Relaxed structures from a DFT study of SiMe3(OEt) adsorbed on hydroxylated monoclinic HfO2(-111), with 2.3 terminal OH and 2.3 bridging OH per nm²

They can include metastable forms and reference structures, such as a clean host or a free molecule. Learned potentials proposed many of the starting structures, and made any amorphous part.

A slab (C5H26Hf36O79Si), relaxed in r2SCAN+rVV10 with the first 45 atoms held:
147
Lattice="11.8704 0 0 -4.9449 11.0328 0 0 0 35" pbc="T T F"
H 5.751 0.775 5.004
H 0.148 4.439 5
H 6.411 8.122 5.001
O 6.536 0.742 5.556
O 0.933 4.409 5.553
O 7.196 8.091 5.554
H 7.313 2.317 5.789
H 1.708 5.995 5.787
H -3.897 9.674 5.787
O 7.827 3.063 6.194
O 2.221 6.74 6.193
O -3.384 10.418 6.194
O 10.59 0.437 6.717
O 4.985 4.115 6.717
O -0.62 7.793 6.717
O 4.18 0.523 6.891
O -1.425 4.201 6.891
O 4.84 7.878 6.891
O 1.743 1.992 7.309
Hf 9.5 2.307 7.263
O 8.008 5.67 7.308
Hf 3.895 5.984 7.263
O 2.403 9.348 7.307
Hf -1.71 9.662 7.263
Hf 6.26 0.164 7.485
O 8.253 0.694 7.528
Hf 3.756 2.563 7.468
Hf 0.655 3.841 7.484
O 2.648 4.372 7.528
Hf -1.849 6.241 7.467
Hf 6.92 7.519 7.484
O -2.957 8.05 7.527
Hf 4.416 9.918 7.467
Hf 0.508 0.409 7.787
Hf 6.774 4.087 7.787
Hf 1.168 7.764 7.787
O 5.817 2.115 8.188
O 0.213 5.793 8.187
O 6.478 9.47 8.187
O -0.555 2.245 8.378
O 5.71 5.923 8.378
O 0.104 9.6 8.378
O 8.502 3.201 8.729
O 2.897 6.879 8.728
O -2.708 10.556 8.728
O 3.697 2.766 9.433
O -1.905 6.444 9.435
O 4.36 10.118 9.432
O 6.613 0.147 9.783
O 1.009 3.826 9.789
O 7.273 7.504 9.793
O 0.204 0.296 9.936
O 6.47 3.983 9.945
O 0.866 7.653 9.938
Hf 5.492 1.978 10.292
Hf -0.113 5.656 10.295
Hf 6.155 9.328 10.292
Hf -0.267 2.275 10.545
Hf 0.39 9.631 10.54
O 4.224 0.41 10.611
O -1.378 4.091 10.617
Hf 5.992 5.962 10.589
O 4.883 7.768 10.611
O 9.626 1.682 10.672
Hf 8.51 3.499 10.749
O 4.021 5.356 10.692
O -1.586 9.035 10.675
Hf 2.916 7.17 10.754
Hf -2.699 10.847 10.751
Hf 8.364 0.123 10.973
Hf 2.755 3.789 10.985
Hf -2.85 7.475 10.986
O 2.431 9.147 11.347
O 1.768 1.785 11.351
O 8.037 5.477 11.354
O 7.237 1.956 11.495
O 1.637 5.632 11.508
O -3.978 9.305 11.513
O 4.541 2.988 11.842
O -1.051 6.682 11.846
O 5.218 10.358 11.839
O -0.281 2.524 12.577
O 5.988 6.244 12.622
O 0.378 9.891 12.572
O 8.815 3.522 12.912
O -2.403 10.873 12.922
O 3.215 7.217 12.951
O 2.402 3.634 13.075
O -3.168 7.342 13.085
O 3.085 11.028 13.06
Hf 1.474 1.675 13.508
Hf 7.732 5.365 13.493
Hf 2.132 9.042 13.482
O -0.002 5.068 13.743
O 5.605 1.379 13.752
Hf 7.596 1.927 13.79
Hf 4.49 3.197 13.803
Hf 1.999 5.601 13.777
Hf -1.103 6.885 13.808
O 6.253 8.743 13.813
Hf -3.622 9.276 13.812
Hf 5.163 10.578 13.794
O 0.249 0.092 14.01
Hf -1.257 3.471 14.032
O 6.516 3.766 13.97
O 0.908 7.453 13.997
Hf -0.598 10.817 14.039
Hf 4.98 7.156 14.181
O 4.061 5.194 14.307
O 9.666 1.57 14.412
O -1.54 8.922 14.42
O 3.916 9.074 14.534
O 3.261 1.65 14.579
O -2.334 5.339 14.571
O 0.423 2.715 15.103
O 6.751 6.362 15.111
O 1.092 10.063 15.103
H 0.943 3.46 15.497
H 7.263 7.121 15.498
H 1.606 10.824 15.482
O 7.323 1.349 15.734
O 1.739 5.059 15.731
O -3.867 8.688 15.756
H 5.896 4.096 16.103
H 8.144 1.295 16.231
H 2.569 5.016 16.213
H 2.694 8.122 16.212
H -3.041 8.638 16.246
O 4.389 6.975 16.497
H 4.265 3.746 16.764
C 5.251 4.171 16.978
C 3.342 7.847 17.037
H 4.58 9.598 16.985
Si 5.149 5.912 17.624
H 7.623 6.044 17.636
H 2.742 7.267 17.736
C 3.932 9.073 17.687
H 5.694 3.547 17.762
H 6.913 7.636 17.86
H 3.128 9.748 17.988
C 6.812 6.583 18.13
H 4.519 8.82 18.573
H 3.065 5.407 18.93
C 4.058 5.811 19.142
H 6.945 6.49 19.21
H 3.936 6.753 19.68
H 4.547 5.111 19.826

A slab (C5H26Hf36O79Si), relaxed in r2SCAN+rVV10 with the first 45 atoms held:
147
Lattice="11.8704 0 0 -4.9449 11.0328 0 0 0 35" pbc="T T F"
H 5.751 0.775 5.004
H 0.148 4.439 5
H 6.411 8.122 5.001
O 6.536 0.742 5.556
O 0.933 4.409 5.553
O 7.196 8.091 5.554
H 7.313 2.317 5.789
H 1.708 5.995 5.787
H -3.897 9.674 5.787
O 7.827 3.063 6.194
O 2.221 6.74 6.193
O -3.384 10.418 6.194
O 10.59 0.437 6.717
O 4.985 4.115 6.717
O -0.62 7.793 6.717
O 4.18 0.523 6.891
O -1.425 4.201 6.891
O 4.84 7.878 6.891
O 1.743 1.992 7.309
Hf 9.5 2.307 7.263
O 8.008 5.67 7.308
Hf 3.895 5.984 7.263
O 2.403 9.348 7.307
Hf -1.71 9.662 7.263
Hf 6.26 0.164 7.485
O 8.253 0.694 7.528
Hf 3.756 2.563 7.468
Hf 0.655 3.841 7.484
O 2.648 4.372 7.528
Hf -1.849 6.241 7.467
Hf 6.92 7.519 7.484
O -2.957 8.05 7.527
Hf 4.416 9.918 7.467
Hf 0.508 0.409 7.787
Hf 6.774 4.087 7.787
Hf 1.168 7.764 7.787
O 5.817 2.115 8.188
O 0.213 5.793 8.187
O 6.478 9.47 8.187
O -0.555 2.245 8.378
O 5.71 5.923 8.378
O 0.104 9.6 8.378
O 8.502 3.201 8.729
O 2.897 6.879 8.728
O -2.708 10.556 8.728
O 3.701 2.767 9.435
O -1.906 6.441 9.432
O 4.358 10.123 9.433
O 6.615 0.149 9.789
O 1.007 3.827 9.792
O 7.273 7.502 9.784
O 0.204 0.303 9.945
O 6.471 3.976 9.938
O 0.865 7.652 9.937
Hf 5.493 1.978 10.295
Hf -0.111 5.65 10.292
Hf 6.151 9.334 10.293
Hf 5.995 5.954 10.54
Hf 0.393 9.63 10.545
O 4.227 0.413 10.616
Hf -0.273 2.285 10.587
O -1.382 4.09 10.609
O 4.883 7.766 10.612
O 9.626 1.678 10.692
O 4.018 5.359 10.673
O -1.584 9.035 10.672
Hf -2.7 10.852 10.746
Hf 8.52 3.493 10.756
Hf 2.904 7.17 10.752
Hf 8.361 0.113 10.987
Hf 2.755 3.799 10.984
Hf -2.848 7.475 10.974
O 1.773 1.8 11.347
O 8.036 5.469 11.35
O 2.429 9.143 11.352
O 7.242 1.955 11.508
O 1.624 5.627 11.515
O -3.973 9.308 11.495
O 4.553 3.007 11.844
O -1.049 6.677 11.842
O 5.2 10.343 11.844
O -0.279 2.567 12.62
O 5.982 6.213 12.571
O 0.38 9.877 12.577
O 3.195 7.194 12.922
O -2.391 10.874 12.908
O 8.821 3.539 12.952
O 2.438 3.665 13.082
O -3.181 7.348 13.063
O 3.068 10.995 13.08
Hf 1.473 1.686 13.483
Hf 7.736 5.363 13.489
Hf 2.132 9.03 13.508
O 5.604 1.389 13.732
Hf 7.602 1.928 13.784
Hf 4.502 3.208 13.806
O -0.017 5.065 13.826
Hf 1.981 5.596 13.818
Hf -1.106 6.897 13.796
O 6.261 8.74 13.752
Hf -3.615 9.283 13.785
Hf 5.148 10.555 13.806
O 0.251 0.089 13.95
O 6.51 3.777 13.998
Hf 5.003 7.142 14.033
O 0.906 7.446 14.012
Hf -0.595 10.827 14.03
Hf -1.282 3.469 14.185
O 9.663 1.528 14.331
O 4.061 5.246 14.42
O -1.546 8.923 14.411
O -2.36 5.389 14.549
O 3.275 1.658 14.567
O 3.919 9.005 14.577
O 0.51 2.668 15.094
O 6.686 6.397 15.096
O 1.083 10.071 15.104
H 1.01 3.425 15.498
H 7.202 7.151 15.483
H 1.601 10.814 15.501
O 7.315 1.392 15.733
O -3.89 8.719 15.733
O 1.735 4.999 15.762
H 11.469 0.346 16.03
H 2.563 4.954 16.249
H -3.067 8.67 16.227
H 8.114 1.414 16.265
O 10.14 3.325 16.537
H 7.728 4.543 16.473
H 9.798 0.04 16.636
H -1.776 5.38 16.702
C 10.797 0.413 16.885
C 9.73 4.529 17.271
C 8.234 4.584 17.436
Si 10.762 2.125 17.606
H 1.359 2.189 17.581
H 6.249 10.78 17.658
H 7.955 5.529 17.909
H 0.715 3.738 18.104
H 7.865 3.766 18.052
C 0.581 2.657 18.187
H -1.63 4.533 18.238
H 8.599 1.675 18.774
C 9.599 2.001 19.069
H 0.74 2.373 19.23
H 10.004 1.228 19.729
H 9.498 2.911 19.662

A slab (C5H26Hf36O79Si), relaxed in r2SCAN+rVV10 with the first 45 atoms held:
147
Lattice="11.8704 0 0 -4.9449 11.0328 0 0 0 35" pbc="T T F"
H 5.751 0.775 5.004
H 0.148 4.439 5
H 6.411 8.122 5.001
O 6.536 0.742 5.556
O 0.933 4.409 5.553
O 7.196 8.091 5.554
H 7.313 2.317 5.789
H 1.708 5.995 5.787
H -3.897 9.674 5.787
O 7.827 3.063 6.194
O 2.221 6.74 6.193
O -3.384 10.418 6.194
O 10.59 0.437 6.717
O 4.985 4.115 6.717
O -0.62 7.793 6.717
O 4.18 0.523 6.891
O -1.425 4.201 6.891
O 4.84 7.878 6.891
O 1.743 1.992 7.309
Hf 9.5 2.307 7.263
O 8.008 5.67 7.308
Hf 3.895 5.984 7.263
O 2.403 9.348 7.307
Hf -1.71 9.662 7.263
Hf 6.26 0.164 7.485
O 8.253 0.694 7.528
Hf 3.756 2.563 7.468
Hf 0.655 3.841 7.484
O 2.648 4.372 7.528
Hf -1.849 6.241 7.467
Hf 6.92 7.519 7.484
O -2.957 8.05 7.527
Hf 4.416 9.918 7.467
Hf 0.508 0.409 7.787
Hf 6.774 4.087 7.787
Hf 1.168 7.764 7.787
O 5.817 2.115 8.188
O 0.213 5.793 8.187
O 6.478 9.47 8.187
O -0.555 2.245 8.378
O 5.71 5.923 8.378
O 0.104 9.6 8.378
O 8.502 3.201 8.729
O 2.897 6.879 8.728
O -2.708 10.556 8.728
O 3.701 2.766 9.434
O -1.905 6.444 9.436
O 4.357 10.118 9.433
O 6.614 0.148 9.787
O 1.005 3.831 9.793
O 7.277 7.5 9.788
O 0.204 0.301 9.944
O 6.472 3.976 9.938
O 0.865 7.653 9.938
Hf 5.493 1.978 10.295
Hf -0.116 5.655 10.299
Hf 6.154 9.331 10.291
Hf 5.997 5.953 10.539
Hf 0.392 9.631 10.544
O 4.226 0.413 10.618
Hf -0.273 2.284 10.584
O -1.382 4.09 10.615
O 4.885 7.768 10.616
O 9.625 1.677 10.68
O 4.017 5.362 10.67
Hf 2.905 7.173 10.749
O -1.584 9.034 10.675
Hf -2.7 10.851 10.745
Hf 8.521 3.489 10.757
Hf 8.36 0.115 10.982
Hf 2.755 3.8 10.979
Hf -2.843 7.473 10.989
O 1.773 1.8 11.341
O 8.039 5.465 11.355
O 2.431 9.146 11.354
O 7.24 1.952 11.507
O 1.626 5.631 11.515
O -3.973 9.306 11.501
O 4.555 3.012 11.839
O 5.209 10.357 11.837
O -1.051 6.675 11.861
O -0.291 2.545 12.618
O 5.979 6.203 12.568
O 0.382 9.881 12.575
O 8.824 3.515 12.949
O 3.196 7.199 12.921
O -2.405 10.876 12.907
O 2.437 3.666 13.075
O -3.183 7.342 13.082
O 3.08 11.005 13.079
Hf 1.469 1.682 13.479
Hf 7.734 5.348 13.487
Hf 2.13 9.035 13.509
O 5.604 1.39 13.718
O 6.258 8.737 13.729
Hf 7.601 1.923 13.793
Hf 4.5 3.206 13.8
O -0.016 5.073 13.825
Hf 1.986 5.599 13.803
Hf -1.115 6.897 13.83
Hf -3.619 9.287 13.792
Hf 5.157 10.555 13.795
O 0.243 0.088 14
O 6.51 3.771 14.007
Hf 5.003 7.142 14.025
O 0.906 7.45 14.005
Hf -0.599 10.83 14.023
Hf -1.268 3.481 14.187
O 9.662 1.527 14.396
O 4.061 5.246 14.41
O -1.556 8.939 14.405
O 3.278 1.657 14.558
O -2.376 5.356 14.551
O 3.924 9.014 14.575
O 0.538 2.69 15.054
O 6.683 6.398 15.09
O 1.074 10.073 15.1
H 1.021 3.431 15.497
H 7.196 7.152 15.481
H 1.583 10.829 15.492
O 7.274 1.367 15.735
O 7.948 8.725 15.739
O 1.75 5.029 15.761
H 2.584 4.991 16.236
H 8.047 1.319 16.301
H -0.182 6.218 16.257
H -1.768 7.114 16.308
H -3.137 8.746 16.291
H 10.034 1.573 16.517
O -1.509 3.588 16.554
H 7.626 5.079 16.746
C -1.061 6.488 16.857
H 0.512 1.673 17.106
C 10.334 2.304 17.266
Si -1.879 4.949 17.53
C 8.147 5.035 17.702
H -0.675 7.098 17.678
C -0.217 1.894 17.88
H 9.547 2.37 18.026
H 7.775 4.167 18.253
H 7.863 5.926 18.269
H -0.388 0.987 18.466
H 0.186 2.653 18.546
C -1.156 4.721 19.239
H -0.065 4.766 19.238
H -1.467 3.81 19.751
H -1.512 5.566 19.838

A slab (C5H26Hf36O79Si), relaxed in r2SCAN+rVV10 with the first 45 atoms held:
147
Lattice="11.8704 0 0 -4.9449 11.0328 0 0 0 35" pbc="T T F"
H 5.751 0.775 5.004
H 0.148 4.439 5
H 6.411 8.122 5.001
O 6.536 0.742 5.556
O 0.933 4.409 5.553
O 7.196 8.091 5.554
H 7.313 2.317 5.789
H 1.708 5.995 5.787
H -3.897 9.674 5.787
O 7.827 3.063 6.194
O 2.221 6.74 6.193
O -3.384 10.418 6.194
O 10.59 0.437 6.717
O 4.985 4.115 6.717
O -0.62 7.793 6.717
O 4.18 0.523 6.891
O -1.425 4.201 6.891
O 4.84 7.878 6.891
O 1.743 1.992 7.309
Hf 9.5 2.307 7.263
O 8.008 5.67 7.308
Hf 3.895 5.984 7.263
O 2.403 9.348 7.307
Hf -1.71 9.662 7.263
Hf 6.26 0.164 7.485
O 8.253 0.694 7.528
Hf 3.756 2.563 7.468
Hf 0.655 3.841 7.484
O 2.648 4.372 7.528
Hf -1.849 6.241 7.467
Hf 6.92 7.519 7.484
O -2.957 8.05 7.527
Hf 4.416 9.918 7.467
Hf 0.508 0.409 7.787
Hf 6.774 4.087 7.787
Hf 1.168 7.764 7.787
O 5.817 2.115 8.188
O 0.213 5.793 8.187
O 6.478 9.47 8.187
O -0.555 2.245 8.378
O 5.71 5.923 8.378
O 0.104 9.6 8.378
O 8.502 3.201 8.729
O 2.897 6.879 8.728
O -2.708 10.556 8.728
O 3.7 2.765 9.435
O -1.905 6.441 9.433
O 4.358 10.123 9.433
O 6.614 0.147 9.789
O 1.007 3.828 9.793
O 7.274 7.503 9.784
O 0.204 0.304 9.945
O 6.47 3.975 9.938
O 0.865 7.652 9.937
Hf 5.493 1.978 10.295
Hf -0.111 5.651 10.293
Hf 6.152 9.334 10.293
Hf 5.995 5.954 10.539
Hf 0.392 9.63 10.545
O 4.227 0.413 10.618
Hf -0.273 2.285 10.588
O -1.382 4.091 10.611
O 4.883 7.767 10.61
O 9.627 1.677 10.692
O 4.018 5.359 10.674
O -1.584 9.036 10.672
Hf -2.7 10.854 10.747
Hf 8.521 3.493 10.755
Hf 2.905 7.17 10.752
Hf 8.361 0.112 10.986
Hf 2.755 3.798 10.984
Hf -2.847 7.477 10.976
O 8.035 5.47 11.347
O 1.772 1.8 11.35
O 2.43 9.143 11.354
O 7.241 1.952 11.507
O 1.625 5.628 11.517
O -3.974 9.311 11.495
O 4.554 3.008 11.842
O -1.046 6.679 11.845
O 5.203 10.345 11.845
O -0.279 2.567 12.622
O 5.982 6.219 12.569
O 0.379 9.873 12.577
O 8.819 3.532 12.944
O 3.2 7.196 12.924
O -2.395 10.875 12.911
O 2.438 3.664 13.082
O -3.182 7.353 13.062
O 3.071 10.996 13.08
Hf 1.47 1.687 13.491
Hf 7.731 5.359 13.482
Hf 2.132 9.03 13.51
O 5.602 1.387 13.727
Hf 7.601 1.927 13.779
Hf 4.501 3.205 13.804
O -0.01 5.068 13.836
Hf 1.987 5.596 13.814
Hf -1.107 6.901 13.8
O 6.262 8.741 13.756
Hf -3.616 9.283 13.789
Hf 5.15 10.557 13.807
O 0.248 0.091 13.967
O 6.51 3.772 13.993
Hf 5.007 7.141 14.037
O 0.911 7.445 14.02
Hf -0.596 10.826 14.03
Hf -1.282 3.474 14.182
O 9.659 1.534 14.341
O 4.071 5.246 14.413
O -1.546 8.924 14.413
O -2.361 5.386 14.518
O 3.275 1.659 14.567
O 3.92 9.009 14.58
O 0.506 2.672 15.101
O 6.696 6.388 15.101
O 1.08 10.071 15.103
H 1.014 3.427 15.498
H 7.209 7.148 15.481
H 1.596 10.822 15.493
O 7.306 1.371 15.726
O -3.888 8.712 15.735
O 1.773 4.979 15.756
H 11.466 0.499 16.102
H 8.113 1.337 16.245
H 2.615 4.936 16.219
H -3.062 8.666 16.225
H -0.537 5.794 16.356
O 10.119 3.437 16.536
H 9.791 0.071 16.6
H 8.842 5.052 16.612
C 10.742 0.513 16.916
C 9.677 4.676 17.195
C -1.085 5.699 17.295
H -1.514 6.667 17.564
Si 10.535 2.204 17.662
H 6.185 10.903 17.713
H 1.023 2.943 17.827
H -0.34 5.435 18.044
H 9.305 4.416 18.186
H 8.145 2.114 18.385
C 0.231 2.697 18.537
C 9.119 2.064 18.88
H 0.578 1.863 19.153
H 0.086 3.553 19.198
H 9.183 1.088 19.369
H 9.132 2.819 19.667

A slab (C5H26Hf36O79Si), relaxed in r2SCAN+rVV10 with the first 45 atoms held:
147
Lattice="11.8704 0 0 -4.9449 11.0328 0 0 0 35" pbc="T T F"
H 5.751 0.775 5.004
H 0.148 4.439 5
H 6.411 8.122 5.001
O 6.536 0.742 5.556
O 0.933 4.409 5.553
O 7.196 8.091 5.554
H 7.313 2.317 5.789
H 1.708 5.995 5.787
H -3.897 9.674 5.787
O 7.827 3.063 6.194
O 2.221 6.74 6.193
O -3.384 10.418 6.194
O 10.59 0.437 6.717
O 4.985 4.115 6.717
O -0.62 7.793 6.717
O 4.18 0.523 6.891
O -1.425 4.201 6.891
O 4.84 7.878 6.891
O 1.743 1.992 7.309
Hf 9.5 2.307 7.263
O 8.008 5.67 7.308
Hf 3.895 5.984 7.263
O 2.403 9.348 7.307
Hf -1.71 9.662 7.263
Hf 6.26 0.164 7.485
O 8.253 0.694 7.528
Hf 3.756 2.563 7.468
Hf 0.655 3.841 7.484
O 2.648 4.372 7.528
Hf -1.849 6.241 7.467
Hf 6.92 7.519 7.484
O -2.957 8.05 7.527
Hf 4.416 9.918 7.467
Hf 0.508 0.409 7.787
Hf 6.774 4.087 7.787
Hf 1.168 7.764 7.787
O 5.817 2.115 8.188
O 0.213 5.793 8.187
O 6.478 9.47 8.187
O -0.555 2.245 8.378
O 5.71 5.923 8.378
O 0.104 9.6 8.378
O 8.502 3.201 8.729
O 2.897 6.879 8.728
O -2.708 10.556 8.728
O 3.697 2.769 9.434
O -1.903 6.452 9.442
O 4.363 10.121 9.434
O 6.614 0.147 9.782
O 1.004 3.833 9.789
O 7.28 7.504 9.795
O 0.206 0.297 9.94
O 6.469 3.977 9.937
O 0.864 7.653 9.942
Hf 5.489 1.977 10.294
Hf -0.123 5.663 10.314
Hf 6.156 9.329 10.296
Hf -0.267 2.279 10.543
Hf 5.999 5.957 10.541
Hf 0.393 9.632 10.543
O 4.222 0.415 10.61
O -1.383 4.09 10.62
O 4.884 7.769 10.612
O 9.627 1.678 10.674
O 4.018 5.36 10.673
O -1.582 9.037 10.687
Hf 8.51 3.49 10.751
Hf 2.906 7.169 10.751
Hf -2.698 10.852 10.751
Hf 8.362 0.117 10.981
Hf 2.752 3.799 10.984
Hf -2.836 7.468 11.01
O 1.767 1.8 11.348
O 2.437 9.148 11.348
O 8.032 5.467 11.355
O 7.232 1.945 11.499
O 1.627 5.629 11.516
O -3.969 9.305 11.514
O 4.548 3.009 11.845
O 5.214 10.359 11.847
O -1.057 6.67 11.895
O -0.278 2.54 12.576
O 5.976 6.216 12.57
O 0.4 9.915 12.565
O 8.797 3.5 12.909
O 3.197 7.202 12.921
O -2.41 10.904 12.914
O 2.422 3.662 13.082
O -3.193 7.326 13.103
O 3.093 11.017 13.08
Hf 1.472 1.684 13.508
Hf 7.725 5.351 13.495
Hf 2.133 9.038 13.496
O 5.598 1.403 13.737
Hf 7.589 1.926 13.797
Hf 4.492 3.218 13.807
O -0.008 5.071 13.81
Hf 1.979 5.605 13.81
O 6.253 8.751 13.757
Hf -3.618 9.285 13.793
Hf 5.155 10.565 13.81
Hf -1.126 6.892 13.896
O 0.244 0.093 14.01
Hf -1.264 3.457 14.039
O 6.505 3.771 14.009
Hf 5.005 7.144 14.037
O 0.907 7.456 14.021
Hf -0.598 10.839 14.023
O -1.536 8.946 14.325
O 9.662 1.566 14.423
O 4.062 5.249 14.409
O -2.368 5.298 14.538
O 3.266 1.675 14.572
O 3.918 9.021 14.574
O 0.424 2.696 15.099
O 6.686 6.391 15.096
O 1.092 10.08 15.074
H 0.954 3.438 15.494
H 7.205 7.165 15.459
H 1.607 10.831 15.476
O 7.306 1.332 15.735
O 1.748 4.975 15.74
O -3.843 8.629 15.71
H 8.117 1.274 16.247
H 2.575 4.92 16.227
H -3.015 8.423 16.161
H 1.599 7.985 16.404
H -1.494 10.043 16.443
H -0.687 4.651 16.587
H 8.93 5.865 16.642
O -1.368 7.17 16.717
C -2.116 6.078 17.316
C -1.012 9.961 17.419
C -1.246 4.858 17.501
C 1.341 7.893 17.456
H -0.169 10.653 17.46
Si -0.467 8.193 17.73
H 10.014 3.99 17.763
H 1.609 6.888 17.788
H 1.936 8.619 18.017
H -1.752 10.277 18.158
H -0.498 4.999 18.284
H -2.534 6.41 18.269
C -0.858 7.83 19.523
H -0.609 6.814 19.833
H -1.902 8.023 19.779
H -0.251 8.511 20.128
